Relaxed structures from a DFT study of a free-standing 1.25 nm diameter [111] nanowire of Pt (Fm-3m); 55 atoms per repeat

They can include metastable forms, forms that only their symmetry keeps from distorting, and reference structures, such as a clean host or a free molecule. Many lattices were held, and may come from another functional.

A wire (55 Pt atoms), relaxed in PBEsol:
55
Lattice="6.7847 0 0 0 22.5 0 0 -11.25 19.4856" pbc="T F F"
Pt 4.676 4.112 4.445
Pt 0 5.625 4.397
Pt 2.109 7.138 4.445
Pt 2.324 4.683 5.439
Pt 4.46 6.567 5.439
Pt 0.109 3.214 5.566
Pt 6.675 8.036 5.566
Pt 4.676 1.794 5.784
Pt 2.109 9.456 5.784
Pt 2.324 2.369 6.775
Pt 4.46 8.881 6.775
Pt 0 5.625 7.031
Pt 0 0.995 7.07
Pt 4.523 4.088 7.081
Pt 2.262 7.162 7.081
Pt 0 10.255 7.07
Pt 2.272 4.809 8.33
Pt 4.513 6.441 8.33
Pt 2.109 0.281 8.404
Pt 4.46 1.427 8.406
Pt 0 3.277 8.387
Pt 0 7.973 8.387
Pt 2.324 9.823 8.406
Pt 4.676 10.969 8.404
Pt 6.675 0.803 9.743
Pt 2.262 2.551 9.743
Pt 4.513 3.994 9.743
Pt 0 5.625 9.743
Pt 2.272 7.256 9.743
Pt 4.523 8.699 9.743
Pt 0.109 10.447 9.743
Pt 2.109 0.281 11.081
Pt 4.46 1.427 11.079
Pt 0 3.277 11.099
Pt 0 7.973 11.099
Pt 2.324 9.823 11.079
Pt 4.676 10.969 11.081
Pt 2.272 4.809 11.156
Pt 4.513 6.441 11.156
Pt 0 0.995 12.416
Pt 4.523 4.088 12.405
Pt 2.262 7.162 12.405
Pt 0 10.255 12.416
Pt 0 5.625 12.454
Pt 2.324 2.369 12.71
Pt 4.46 8.881 12.71
Pt 4.676 1.794 13.702
Pt 2.109 9.456 13.702
Pt 0.109 3.214 13.919
Pt 6.675 8.036 13.919
Pt 2.324 4.683 14.047
Pt 4.46 6.567 14.047
Pt 4.676 4.112 15.04
Pt 2.109 7.138 15.04
Pt 0 5.625 15.089
